Relaxed point defects in BaAu2O2 (I41/amd)

Each is one defect in a periodic cell, named by the atoms that it adds and removes. Nearby atoms may have rearranged, and its site needn't be the most stable one. Unless it was free, the lattice is the bulk crystal's, which may come from another functional.

One O vacancy (Au20Ba10O19, charge +2), relaxed in r2SCAN:
49
Lattice="0 0 -10.6167 9.0083 3.0028 -5.3084 3.0028 -9.0083 -5.3084" pbc="T T T"
O 9.049 -4.431 -17.294
O 6.01 -7.633 -17.227
Au 9.016 -0.008 -16.088
Au 9.006 -2.914 -15.955
Au 9.084 -5.93 -15.937
Au 8.956 2.598 -15.432
Ba 6.24 -7.501 -14.61
O 5.964 -4.603 -14.63
Ba 5.964 -1.577 -14.613
O 8.974 -1.39 -14.605
Au 4.473 -4.549 -13.258
Au 7.477 -4.518 -13.285
Au 10.493 -4.474 -13.328
Au 7.483 1.857 -13.279
O 6.016 -7.538 -11.964
Ba 3.041 -1.459 -11.991
O 6.019 -1.45 -11.999
Ba 3.044 -7.369 -11.915
O 2.989 -4.461 -11.865
O 8.995 -4.479 -11.947
Ba 9.036 -1.582 -11.949
O 9.008 1.772 -11.949
Au 6.088 0.057 -10.656
Au 5.966 -6.02 -10.613
Au 5.951 -2.963 -10.645
O 3.017 -7.438 -9.355
Ba 9.039 1.526 -9.354
O 5.903 -4.475 -9.281
Ba 8.766 -4.359 -9.297
O 3.014 -1.442 -9.323
O 9.005 -1.378 -9.311
O 6.104 1.552 -9.277
Ba 3.018 -4.452 -9.211
Au 4.527 -7.539 -7.999
Au 7.515 -7.45 -7.958
Au 1.518 -1.31 -7.974
Au 4.497 -1.528 -7.937
Au 7.495 -1.45 -7.944
O 9.085 1.627 -6.689
Ba 5.916 -4.585 -6.617
O 5.999 -1.612 -6.591
Ba 6.01 1.601 -6.619
O 2.919 -4.907 -6.439
Au 2.957 -6.828 -5.489
Au 3.049 -0.097 -5.359
Au 2.99 -3.291 -5.234
O 3.086 -1.64 -4.043
O 5.989 1.814 -4.006
Au 1.494 -4.42 -2.627

One O vacancy (Au20Ba10O19, charge +1, atomic moments summing to 0.8 μB), relaxed in r2SCAN:
49
Lattice="0 0 -10.6167 9.0083 3.0028 -5.3084 3.0028 -9.0083 -5.3084" pbc="T T T"
O 9.067 -4.421 -17.277
O 5.976 -7.601 -17.225
Au 9.003 0.093 -15.992
Au 9.074 -5.931 -15.927
Au 9.01 -2.888 -15.943
Au 9.022 2.889 -15.358
Ba 6.229 -7.507 -14.608
O 5.996 -4.584 -14.634
Ba 5.975 -1.511 -14.6
O 8.976 -1.368 -14.584
Au 4.483 -4.56 -13.285
Au 7.498 -4.51 -13.278
Au 10.507 -4.472 -13.335
Au 7.494 1.679 -13.278
O 6.018 -7.543 -11.981
Ba 3.022 -7.433 -11.97
Ba 2.962 -1.453 -11.981
O 5.986 -1.475 -11.991
O 2.989 -4.511 -11.906
O 9.019 -4.48 -11.937
Ba 9.059 -1.57 -11.949
O 9.025 1.657 -11.942
Au 6.058 0.04 -10.657
Au 5.972 -6.031 -10.626
Au 5.946 -2.985 -10.64
O 3.009 -7.456 -9.391
Ba 3.012 -4.467 -9.259
O 5.914 -4.499 -9.276
Ba 8.794 -4.432 -9.288
O 3.035 -1.479 -9.337
O 8.986 -1.426 -9.324
O 6.085 1.539 -9.279
Ba 9.023 1.502 -9.331
Au 4.505 -7.529 -8.017
Au 1.527 -1.393 -7.984
Au 7.494 -7.477 -7.949
Au 4.508 -1.538 -7.938
Au 7.496 -1.489 -7.938
O 9.026 1.619 -6.678
Ba 5.892 -4.568 -6.608
O 6.001 -1.615 -6.579
Ba 6.096 1.608 -6.611
O 2.922 -4.763 -6.53
Au 2.985 -6.63 -5.477
Au 2.99 -3.2 -5.257
Au 3.04 -0.075 -5.346
O 3.076 -1.598 -4.003
O 5.981 1.664 -4.004
Au 1.491 -4.473 -2.662

One Ba vacancy (Au20Ba9O20, charge -2), relaxed in r2SCAN:
49
Lattice="0 0 -10.6167 9.0083 3.0028 -5.3084 3.0028 -9.0083 -5.3084" pbc="T T T"
Au 7.548 -7.471 -18.523
O 8.499 -4.597 -17.23
O 6.097 -7.377 -17.083
Au 9.056 -0.061 -16.002
Au 9.008 -6.036 -15.904
Au 8.804 -3.076 -15.933
O 2.979 -7.524 -14.775
O 5.962 -4.511 -14.609
Ba 6.009 -1.5 -14.598
O 9.012 -1.545 -14.603
Ba 5.612 -7.364 -14.382
Au 4.439 -4.3 -13.272
Au 7.559 1.28 -13.271
Au 7.442 -4.562 -13.205
Au 10.46 -4.542 -13.092
O 2.92 -3.98 -11.978
O 6.501 -7.434 -11.939
Ba 8.952 -1.663 -11.902
O 5.974 -1.489 -11.932
Ba 3.087 -1.331 -11.891
O 9.069 1.012 -11.95
O 8.9 -4.618 -11.78
Au 6.03 -5.986 -10.601
Au 5.812 -3.003 -10.567
Au 6.21 0.008 -10.558
Ba 2.856 -4.846 -9.508
Ba 9.18 1.88 -9.495
O 5.558 -4.536 -9.261
O 9.034 -1.983 -9.321
O 2.973 -1.06 -9.309
O 6.521 1.534 -9.263
O 3 -7.484 -9.102
Ba 9.349 -4.659 -9.082
Au 7.512 -1.695 -8.012
Au 1.521 -1.525 -7.967
Au 10.485 -1.474 -7.998
Au 4.506 -1.312 -8.005
Au 4.545 -7.443 -7.785
O 2.863 -4.419 -6.793
O 9.106 1.403 -6.81
Ba 5.849 -4.455 -6.684
Ba 6.173 1.432 -6.693
O 6.014 -1.475 -6.636
Au 2.935 -5.975 -5.474
Au 2.971 -2.956 -5.376
Au 3.231 0.057 -5.318
O 3.089 -1.472 -3.976
O 6.032 1.432 -3.994
Au 0.032 -0.058 -0.175

One Au vacancy (Au19Ba10O20, charge -1), loosely relaxed in r2SCAN:
49
Lattice="0 0 -10.6167 9.0083 3.0028 -5.3084 3.0028 -9.0083 -5.3084" pbc="T T T"
O 9.045 -4.47 -17.287
O 6.022 -7.581 -17.189
Au 8.934 0.076 -15.984
Au 9.01 -5.991 -15.939
Au 9.014 -2.954 -15.919
Ba 5.877 -7.505 -14.558
O 5.992 -4.404 -14.624
Ba 5.938 -1.494 -14.588
O 8.985 -1.421 -14.581
O 3.108 -7.441 -14.411
Au 7.503 -4.524 -13.272
Au 7.504 1.477 -13.33
Au 10.519 -4.496 -13.239
Au 4.49 -4.43 -13.246
Ba 9.002 -1.582 -11.968
O 6.173 -1.518 -11.998
O 8.995 1.36 -11.969
Ba 3.03 -7.492 -11.906
O 6.052 -7.511 -11.946
O 9.003 -4.612 -11.892
O 2.976 -4.463 -11.887
Ba 2.689 -1.446 -11.939
Au 6.028 -0.01 -10.652
Au 5.981 -6 -10.59
Au 6.01 -3.005 -10.622
O 9.026 -1.542 -9.356
O 3.006 -1.399 -9.352
O 3.013 -7.358 -9.275
Ba 9.304 -4.559 -9.303
Ba 3.015 -4.425 -9.278
O 5.946 1.5 -9.294
Ba 8.969 1.48 -9.338
O 5.847 -4.491 -9.243
Au 7.515 -1.579 -7.994
Au 1.49 -1.511 -8.005
Au 4.503 -1.485 -7.968
Au 10.506 -1.503 -7.969
Au 4.502 -7.483 -7.912
O 8.891 1.435 -6.832
O 3.019 -4.585 -6.662
Ba 6.068 -4.512 -6.65
Ba 6.127 1.501 -6.679
O 6.012 -1.599 -6.615
Au 3.072 -6.083 -5.258
Au 2.992 -3.054 -5.321
Au 2.995 -0.02 -5.3
O 2.958 -1.539 -3.951
O 5.981 1.572 -4.049
Au 4.5 1.498 -2.657

One interstitial O atom (Au20Ba10O21, charge -2), relaxed in r2SCAN:
51
Lattice="0 0 -10.6167 9.0083 3.0028 -5.3084 3.0028 -9.0083 -5.3084" pbc="T T T"
O 8.883 -4.382 -17.209
Au 8.843 -5.963 -15.957
Au 9.168 0.085 -16.045
Au 9.15 -2.898 -15.867
Ba 5.863 -7.902 -14.783
O 2.976 -7.585 -14.599
O 4.938 -2.706 -14.649
O 9.462 -1.344 -14.59
Ba 6.552 -1.023 -14.584
O 6.18 -5.374 -14.515
Au 4.598 -4.92 -13.293
Au 1.539 -4.587 -13.276
Au 7.491 1.774 -13.262
Au 7.537 -4.64 -13.217
Au 10.475 -4.33 -13.21
Ba 3.55 -1.888 -12.492
O 6.064 -7.505 -11.972
Ba 3.061 -7.446 -11.951
O 3.023 0.922 -12.041
O 3.074 -4.581 -11.936
O 8.971 -4.13 -11.851
O 6.323 -1.547 -11.945
Ba 9.159 -1.448 -11.894
O 9.013 1.735 -11.95
Au 11.785 -6.024 -10.706
Au 6.061 -0.011 -10.656
Au 6.026 -6.006 -10.562
Au 6.148 -3.014 -10.531
O 3.039 -1.748 -9.35
O 2.941 -7.442 -9.299
Ba 3.206 -4.5 -9.25
O 9.005 -1.657 -9.288
O 5.782 1.494 -9.334
Ba 8.702 1.655 -9.304
Ba 8.877 -4.461 -9.2
O 6.025 -4.515 -9.148
Au 4.476 -7.686 -7.966
Au 1.52 -1.542 -7.982
Au 4.515 -1.479 -7.98
Au 7.509 -1.418 -7.948
Ba 5.79 1.545 -6.694
O 8.572 1.494 -6.749
O 3.075 -4.49 -6.617
O 5.997 -1.195 -6.613
Ba 5.789 -4.042 -6.081
Au 3.042 -6.027 -5.289
Au 2.705 -2.975 -5.271
Au 2.771 -0.004 -5.327
O 2.221 -1.444 -4.015
O 5.995 1.779 -4.041
Au 4.477 1.39 -2.735

One interstitial O atom (Au20Ba10O21, charge -1, atomic moments summing to 0.9 μB), loosely relaxed in r2SCAN:
51
Lattice="0 0 -10.6167 9.0083 3.0028 -5.3084 3.0028 -9.0083 -5.3084" pbc="T T T"
O 6.026 -7.919 -17.314
O 8.876 -4.402 -17.231
Au 8.886 -5.977 -15.966
Au 9.071 0.077 -16.015
Au 9.089 -2.914 -15.882
Ba 5.896 -7.857 -14.741
O 3.038 -7.55 -14.602
O 9.316 -1.368 -14.574
Ba 6.451 -1.138 -14.569
O 6.271 -5.293 -14.509
O 4.855 -2.964 -14.484
Au 4.71 -4.791 -13.308
Au 1.566 -4.557 -13.285
Au 7.5 1.717 -13.299
Au 7.643 -4.615 -13.198
Au 10.537 -4.319 -13.212
Ba 3.409 -1.773 -12.314
Ba 3.011 -7.464 -11.976
O 6.013 -7.453 -12.01
O 3.142 -4.532 -11.994
O 9.019 1.711 -11.98
O 6.243 -1.556 -11.937
Ba 9.133 -1.423 -11.863
O 9.057 -4.105 -11.83
Au 11.831 -5.999 -10.702
Au 5.993 -5.983 -10.581
Au 6.063 -0.014 -10.64
Au 6.106 -3.017 -10.516
O 3.025 -1.712 -9.422
O 2.971 -7.445 -9.335
Ba 3.116 -4.511 -9.273
O 5.858 1.501 -9.32
Ba 8.762 1.649 -9.304
Ba 8.881 -4.48 -9.231
O 8.989 -1.626 -9.237
O 5.997 -4.527 -9.134
Au 4.493 -7.62 -7.98
Au 1.513 -1.532 -8.033
Au 4.48 -1.53 -8.001
Au 7.483 -1.476 -7.892
Ba 5.809 1.47 -6.698
O 8.597 1.512 -6.737
O 3.068 -4.468 -6.632
O 5.928 -1.35 -6.575
Ba 5.84 -4.207 -6.245
Au 3.064 -5.995 -5.289
Au 2.721 -2.939 -5.303
Au 2.782 0.043 -5.349
O 6 1.701 -4.067
O 2.324 -1.408 -4.015
Au 4.488 1.418 -2.732

One interstitial Ba atom (Au20Ba11O20, charge +2), loosely relaxed in r2SCAN:
51
Lattice="0 0 -10.6167 9.0083 3.0028 -5.3084 3.0028 -9.0083 -5.3084" pbc="T T T"
O 8.885 -4.497 -17.309
O 6.021 -7.817 -17.127
Au 9 -2.987 -15.955
Au 9.067 -5.925 -15.854
Au 9.061 -0.025 -15.945
Au 8.903 2.952 -15.853
O 6.075 -4.325 -14.666
O 2.713 -7.475 -14.604
Ba 6.148 -7.507 -14.599
O 9.115 -1.515 -14.589
Ba 5.992 -1.412 -14.482
Au 10.752 -4.514 -13.559
Au 7.333 1.52 -13.58
Au 7.72 -4.399 -13.463
Au 4.457 -4.385 -13.438
Au 5.043 1.313 -12.325
O 9.269 -4.449 -12.164
O 8.86 1.421 -12.241
Ba 2.809 -7.457 -12.058
O 5.48 -7.486 -12.079
O 2.997 -4.486 -12
Ba 9.11 -1.504 -11.994
Ba 2.9 -1.626 -11.904
O 6.21 -1.709 -11.716
Au 6.101 -5.549 -11.645
Au 6.062 -3.229 -10.376
Au 6.216 -0.162 -10.404
O 3.279 -7.618 -9.549
Ba 9.107 1.586 -9.454
Ba 8.874 -4.577 -9.407
O 3.119 -1.713 -9.376
O 9.011 -1.488 -9.41
Ba 6.008 -7.527 -9.323
Ba 3.104 -4.607 -9.289
O 6.225 1.531 -9.247
O 5.93 -4.806 -9.108
Au 1.403 -1.639 -8.261
Au 4.649 -1.596 -8.063
Au 7.569 -1.49 -8.003
Au 4.046 -7.32 -6.992
Ba 6.286 1.444 -6.691
O 9.042 1.493 -6.686
Ba 6.03 -4.322 -6.591
O 6.085 -1.484 -6.606
O 2.99 -4.235 -6.435
Au 2.895 -0.47 -6.343
Au 2.882 -5.797 -5.129
Au 3.105 -2.745 -5.05
O 5.729 1.603 -4.208
O 3.217 -1.199 -3.77
Au 1.495 -4.487 -2.748

One interstitial Au atom (Au21Ba10O20, charge +3), loosely relaxed in r2SCAN:
51
Lattice="0 0 -10.6167 9.0083 3.0028 -5.3084 3.0028 -9.0083 -5.3084" pbc="T T T"
O 8.881 -4.499 -17.329
O 6.034 -7.947 -17.097
Au 8.914 -2.954 -16.013
Au 8.938 0.026 -15.976
Au 9.104 -5.891 -15.851
O 6.02 -4.517 -14.672
O 2.973 -7.516 -14.607
Ba 5.867 -7.444 -14.612
Ba 5.989 -1.641 -14.587
O 8.912 -1.477 -14.631
Au 7.588 -4.553 -13.37
Au 7.338 1.542 -13.431
Au 4.52 -4.562 -13.291
Au 10.714 -4.467 -13.306
Au 5.042 1.243 -12.236
O 5.621 -7.634 -12.137
O 9.122 -4.538 -12.057
Ba 2.838 -7.506 -11.98
O 2.987 -4.596 -11.963
Ba 9.073 -1.533 -12.02
O 8.758 1.316 -12.032
Ba 2.986 -1.668 -11.911
O 6.169 -1.414 -11.869
Au 5.758 -5.96 -11.003
Au 12.007 -6.004 -10.676
Au 6.002 -3.004 -10.673
Au 6.255 -0.048 -10.339
O 5.832 -4.593 -9.475
Ba 9.033 -4.339 -9.434
O 9.024 -1.41 -9.384
Ba 9.18 1.497 -9.365
O 3.257 -7.33 -9.31
Ba 2.938 -4.478 -9.324
O 2.889 -1.465 -9.288
O 6.406 1.627 -9.206
Au 6.976 -7.248 -9.109
Au 7.493 -1.45 -8.055
Au 1.3 -1.541 -8.036
Au 4.424 -1.458 -7.977
Au 4.681 -7.552 -7.915
Ba 6.027 -4.373 -6.757
O 3.104 -4.528 -6.716
O 5.992 -1.499 -6.674
Ba 6.135 1.432 -6.734
O 9.032 1.51 -6.741
Au 2.915 -0.118 -5.492
Au 3.073 -6.028 -5.367
Au 3.102 -3.05 -5.335
O 5.984 1.941 -4.248
O 3.138 -1.509 -4.015
Au 1.502 -4.504 -2.711

One interstitial Au atom (Au21Ba10O20, charge +1), loosely relaxed in r2SCAN:
51
Lattice="0 0 -10.6167 9.0083 3.0028 -5.3084 3.0028 -9.0083 -5.3084" pbc="T T T"
Au 10.548 -1.633 -18.605
O 8.924 -4.474 -17.33
O 6.032 -7.397 -17.177
Au 9.01 -2.958 -15.976
Au 9.116 0.09 -16.011
Au 8.962 -5.96 -15.942
Au 3.051 -8.92 -15.846
O 5.762 -4.704 -14.802
O 9.163 -1.427 -14.655
Ba 6.334 -1.162 -14.683
Au 4.134 -3.429 -14.564
O 3.164 -7.422 -14.465
Ba 5.931 -7.413 -14.487
Au 7.238 -4.485 -13.425
Au 10.368 -4.507 -13.326
Au 7.488 1.598 -13.281
Au 4.822 -4.686 -12.236
O 8.758 -4.387 -12.08
O 6.03 -1.457 -11.986
Ba 8.977 -1.517 -12.003
O 9.01 1.581 -11.961
Ba 3.14 -1.246 -11.911
Ba 2.955 -7.604 -11.834
O 2.807 -4.897 -11.779
O 6.153 -7.791 -11.694
Au 6.113 -2.934 -10.571
Au 6.022 0.058 -10.63
Au 6.163 -6.202 -10.417
Ba 9.097 -4.412 -9.362
O 3.039 -1.464 -9.373
O 9.105 -1.473 -9.412
Ba 3.031 -4.461 -9.292
O 6.237 -4.497 -9.28
Ba 9.062 1.417 -9.269
O 6.013 1.557 -9.273
O 2.982 -7.619 -9.224
Au 1.446 -1.418 -8.105
Au 4.607 -1.381 -8.08
Au 7.591 -1.41 -8.053
Au 7.5 -7.434 -7.977
Au 4.477 -7.483 -7.878
O 2.644 -4.734 -6.789
Ba 6.148 -4.464 -6.704
O 6.09 -1.277 -6.697
Ba 6.061 1.607 -6.686
O 8.963 1.651 -6.66
Au 2.992 -2.729 -6.327
Au 2.941 -5.995 -5.281
Au 3.051 -0.333 -5.084
O 6.001 1.567 -4.043
O 2.791 -1.835 -3.726

One interstitial Au atom (Au21Ba10O20, charge +2, atomic moments summing to 1 μB), loosely relaxed in r2SCAN:
51
Lattice="0 0 -10.6167 9.0083 3.0028 -5.3084 3.0028 -9.0083 -5.3084" pbc="T T T"
O 8.916 -4.47 -17.338
O 6.019 -7.403 -17.228
Au 9.01 -2.958 -15.981
Au 9.126 0.086 -15.995
Au 3.065 -8.915 -15.86
Au 8.933 -5.952 -15.948
O 5.78 -4.698 -14.837
Ba 6.351 -1.159 -14.683
Au 4.143 -3.454 -14.561
O 9.162 -1.438 -14.644
O 3.166 -7.406 -14.498
Ba 5.933 -7.425 -14.515
Au 7.265 -4.486 -13.462
Au 1.596 -4.647 -13.272
Au 10.347 -4.505 -13.332
Au 7.475 1.595 -13.283
Au 4.901 -4.692 -12.306
O 8.743 -4.393 -12.083
Ba 8.974 -1.507 -11.975
O 6.038 -1.438 -11.989
O 8.992 1.536 -11.958
Ba 3.139 -1.235 -11.882
Ba 2.951 -7.634 -11.849
O 2.918 -4.922 -11.795
O 6.095 -7.801 -11.652
Au 6.098 -2.915 -10.582
Au 6.015 0.075 -10.63
Au 6.097 -6.196 -10.402
Ba 9.111 -4.402 -9.367
O 9.143 -1.481 -9.364
Ba 3.009 -4.463 -9.297
O 6.191 -4.487 -9.303
O 3.026 -1.492 -9.345
O 5.981 1.571 -9.274
O 2.947 -7.631 -9.239
Ba 9.043 1.403 -9.25
Au 1.438 -1.463 -8.081
Au 4.609 -1.393 -8.071
Au 7.477 -7.424 -8.036
Au 7.616 -1.416 -8.021
Au 4.455 -7.499 -7.914
O 2.677 -4.649 -6.769
Ba 6.146 -4.452 -6.74
O 6.092 -1.286 -6.694
Ba 6.055 1.588 -6.689
O 8.972 1.64 -6.648
Au 2.981 -2.667 -6.248
Au 2.963 -5.959 -5.293
Au 3.033 -0.318 -5.011
O 6.004 1.591 -4.059
O 2.82 -1.857 -3.687

O in place of one Au atom (Au19Ba10O21, charge +1), loosely relaxed in r2SCAN:
50
Lattice="0 0 -10.6167 9.0083 3.0028 -5.3084 3.0028 -9.0083 -5.3084" pbc="T T T"
O 6.087 -7.475 -17.266
O 8.997 -4.412 -17.245
Au 9.055 -5.946 -15.917
Au 8.979 -2.857 -15.937
Au 8.991 0.268 -15.822
Ba 5.693 -7.655 -14.629
O 5.966 -4.49 -14.62
Ba 5.998 -1.528 -14.614
O 8.951 -1.339 -14.583
O 2.926 -7.502 -14.423
Au 7.471 -4.542 -13.275
Au 7.504 1.446 -13.297
Au 1.495 -4.477 -13.219
Au 4.486 -4.522 -13.237
Au 10.49 -4.527 -13.236
O 6.071 -1.529 -11.966
O 5.939 -7.489 -11.901
Ba 2.943 -7.445 -11.883
O 8.966 -4.551 -11.901
O 2.995 -4.531 -11.852
Ba 8.948 -1.598 -11.912
Ba 3.097 -1.55 -11.94
O 8.959 1.311 -11.896
Au 5.953 -3.012 -10.58
Au 6.06 0.011 -10.634
Au 5.839 -6.017 -10.485
Ba 9.264 -4.559 -9.277
O 2.961 -1.45 -9.285
O 9.024 -1.469 -9.293
O 6.128 1.526 -9.301
Ba 9.028 1.451 -9.3
O 2.997 -7.618 -9.248
O 5.74 -4.469 -9.195
Ba 2.938 -4.409 -9.222
Au 4.555 -7.572 -7.975
Au 7.555 -7.454 -8.027
Au 1.467 -1.563 -7.911
Au 4.482 -1.433 -7.933
Au 7.511 -1.434 -7.943
Ba 5.832 1.541 -6.709
O 3.103 -4.658 -6.638
Ba 6.091 -4.519 -6.614
O 5.998 -1.399 -6.597
O 8.95 1.73 -6.6
Au 3.018 -6.197 -5.306
Au 3.042 -3.128 -5.307
Au 2.949 -0.04 -5.291
O 6.047 1.581 -4.085
O 2.991 -1.58 -3.978
O 0.782 -0.112 -1.012

O in place of one Au atom (Au19Ba10O21, charge -1), loosely relaxed in r2SCAN:
50
Lattice="0 0 -10.6167 9.0083 3.0028 -5.3084 3.0028 -9.0083 -5.3084" pbc="T T T"
O 9.128 -4.488 -17.287
O 6.05 -7.516 -17.176
Au 9.075 -6.003 -15.94
Au 9.013 -3.041 -15.852
Au 8.901 -0.131 -15.807
O 5.983 -4.425 -14.601
Ba 5.879 -1.511 -14.555
Ba 5.9 -7.453 -14.539
O 3.128 -7.438 -14.383
O 8.912 -1.581 -14.421
Au 7.516 1.438 -13.341
Au 1.511 -4.511 -13.206
Au 7.49 -4.501 -13.242
Au 4.491 -4.411 -13.204
Au 10.509 -4.351 -13.21
O 6.106 -1.491 -11.983
O 9.006 1.275 -11.979
O 6.109 -7.476 -11.914
Ba 3.082 -7.383 -11.874
O 8.985 -4.545 -11.859
Ba 8.969 -1.576 -11.854
Ba 2.579 -1.349 -11.897
O 2.993 -4.435 -11.826
Au 6.009 -5.962 -10.551
Au 5.964 -2.969 -10.596
Au 6.029 0.008 -10.629
Ba 8.98 1.536 -9.389
Ba 9.426 -4.558 -9.282
O 9.039 -1.579 -9.271
O 3.023 -1.282 -9.331
O 6.029 1.513 -9.267
O 3.009 -7.187 -9.248
Ba 3.026 -4.383 -9.207
O 5.813 -4.447 -9.213
Au 7.523 -7.47 -7.961
Au 1.498 -1.498 -8.007
Au 4.523 -7.348 -7.907
Au 7.505 -1.602 -7.947
Au 4.51 -1.425 -7.937
O 8.85 0.922 -6.886
O 8.934 2.434 -6.854
Ba 6.147 1.599 -6.674
O 3.099 -4.542 -6.597
Ba 6.097 -4.495 -6.637
O 6.002 -1.585 -6.573
Au 2.987 -3.025 -5.262
Au 2.991 0.02 -5.263
Au 3.112 -6.067 -5.224
O 5.993 1.599 -4.058
O 2.887 -1.494 -3.907

O in place of one Au atom (Au19Ba10O21, charge -3), loosely relaxed in r2SCAN:
50
Lattice="0 0 -10.6167 9.0083 3.0028 -5.3084 3.0028 -9.0083 -5.3084" pbc="T T T"
O 9.11 -4.398 -17.074
Au 8.731 -0.055 -15.961
Au 8.97 -5.982 -15.815
Au 9.079 -2.915 -15.692
Ba 5.794 -7.56 -14.872
O 5.909 -4.374 -14.741
Ba 5.893 -1.526 -14.582
O 9.103 -1.356 -14.39
O 3.335 -7.059 -14.301
Au 7.414 -4.558 -13.382
Au 10.439 -4.595 -13.354
Au 4.454 -4.474 -13.284
Au 7.418 1.427 -13.114
O 5.774 -7.532 -12.034
O 8.926 -4.712 -12.003
O 6.132 -1.53 -11.976
Ba 2.847 -7.468 -11.916
O 2.956 -4.56 -11.866
Ba 8.918 -1.877 -11.757
Ba 3.087 -1.698 -11.794
O 8.851 1.769 -11.724
O 1.52 -0.04 -11.148
Au 5.786 -6.004 -10.677
Au 5.945 -3.023 -10.591
Au 5.959 -0.022 -10.626
Ba 11.217 -5.852 -10.431
O 3.029 -7.538 -9.266
O 5.668 -4.52 -9.293
O 8.995 -1.097 -9.304
O 5.785 1.445 -9.262
Ba 2.925 -4.58 -9.154
O 2.831 -1.882 -9.108
Ba 9.092 1.634 -9.076
Au 7.561 -7.342 -8.097
Au 7.441 -1.348 -8.028
Au 4.539 -7.254 -7.904
Au 4.384 -1.657 -7.86
Au 10.45 -1.374 -7.915
Au 1.342 -1.531 -7.769
O 6.158 -6.799 -6.759
Ba 6.467 -4.268 -6.833
O 8.117 1.173 -6.809
Ba 5.545 1.393 -6.689
O 2.565 -4.387 -6.592
O 5.963 -1.468 -6.606
Au 2.862 -2.878 -5.263
Au 2.899 0.052 -5.273
Au 2.974 -5.757 -5.148
O 6.082 1.166 -4.039
O 3.085 -1.401 -3.856

O in place of one Au atom (Au19Ba10O21, charge -2, atomic moments summing to 0.9 μB), loosely relaxed in r2SCAN:
50
Lattice="0 0 -10.6167 9.0083 3.0028 -5.3084 3.0028 -9.0083 -5.3084" pbc="T T T"
O 6.229 -6.868 -17.378
O 9.134 -4.396 -17.035
Au 8.726 -0.064 -15.92
Au 9.005 -5.996 -15.8
Au 9.082 -2.926 -15.645
Ba 5.815 -7.604 -14.89
O 5.923 -4.456 -14.701
Ba 5.961 -1.534 -14.592
O 3.388 -7.152 -14.35
O 9.07 -1.365 -14.341
Au 10.457 -4.571 -13.353
Au 7.429 -4.606 -13.344
Au 4.462 -4.498 -13.26
Au 7.465 1.419 -13.094
O 5.756 -7.478 -11.955
O 8.956 -4.743 -11.983
O 6.068 -1.594 -11.965
Ba 2.865 -7.435 -11.91
Ba 3.126 -1.694 -11.886
O 2.962 -4.522 -11.847
Ba 8.889 -1.904 -11.705
O 8.899 1.756 -11.703
Au 5.957 -0.055 -10.637
Au 5.726 -6.005 -10.534
Au 5.886 -3.052 -10.536
Ba 11.099 -5.838 -10.433
O 8.984 -1.11 -9.264
O 5.818 1.416 -9.272
O 3.068 -7.516 -9.235
O 5.573 -4.502 -9.177
O 2.79 -1.588 -9.246
Ba 2.842 -4.437 -9.131
Ba 9.081 1.634 -9.028
Au 7.639 -7.347 -8.113
Au 7.414 -1.387 -8.019
Au 4.628 -7.306 -7.924
Au 4.344 -1.567 -7.943
Au 10.446 -1.365 -7.889
Au 1.353 -1.415 -7.805
Ba 6.484 -4.285 -6.773
O 8.099 1.155 -6.757
Ba 5.522 1.365 -6.703
O 2.529 -4.422 -6.573
O 5.896 -1.539 -6.64
Au 2.878 -2.904 -5.276
Au 2.921 0.045 -5.263
Au 2.989 -5.793 -5.144
O 6.152 1.183 -4.057
O 3.164 -1.43 -3.889
O 1.375 0.106 -1.092

Ba in place of one Au atom (Au19Ba11O20, charge +1), loosely relaxed in r2SCAN:
50
Lattice="0 0 -10.6167 9.0083 3.0028 -5.3084 3.0028 -9.0083 -5.3084" pbc="T T T"
O 8.923 -4.521 -17.254
O 5.903 -7.784 -17.17
Au 8.868 -0.104 -16.035
Au 9.063 -6.029 -15.941
Au 9.018 -3.031 -15.899
Ba 6.127 -1.504 -14.66
Ba 6.389 -7.309 -14.605
O 6.122 -4.44 -14.625
O 9.13 -1.501 -14.565
O 2.492 -7.291 -14.44
Au 4.574 -4.509 -13.311
Au 10.558 -4.52 -13.265
Au 7.597 -4.514 -13.222
Au 1.51 -4.425 -13.243
Au 4.466 1.448 -13.185
Au 7.48 1.474 -13.237
Ba 3.005 -7.467 -11.982
O 5.857 -7.512 -12.05
Ba 3.407 -1.681 -11.997
O 6.144 -1.558 -11.992
O 9.102 -4.66 -11.864
O 3.071 -4.486 -11.937
Ba 9.057 -1.538 -11.914
O 8.992 1.268 -11.893
Au 5.906 -6.024 -10.659
Au 6.049 -3.048 -10.6
Ba 0.5 0.024 -10.625
Au 6.117 -0.043 -10.624
O 3.011 -7.373 -9.358
O 2.836 -1.109 -9.408
Ba 2.931 -4.554 -9.3
O 5.907 -4.557 -9.256
O 8.994 -1.417 -9.275
O 6.122 1.473 -9.267
Ba 9.016 1.455 -9.268
Ba 8.852 -4.46 -9.222
Au 4.39 -1.423 -8.085
Au 4.534 -7.559 -8.047
Au 7.437 -1.554 -7.978
Au 1.482 -1.457 -7.905
O 8.514 1.312 -6.792
O 3.066 -4.449 -6.651
O 5.857 -1.66 -6.696
Ba 5.917 -4.453 -6.644
Ba 5.925 1.452 -6.596
Au 3.097 -2.934 -5.292
Au 3.001 0.026 -5.341
Au 2.849 -5.86 -5.181
O 3.186 -1.424 -3.94
O 5.96 1.628 -3.945
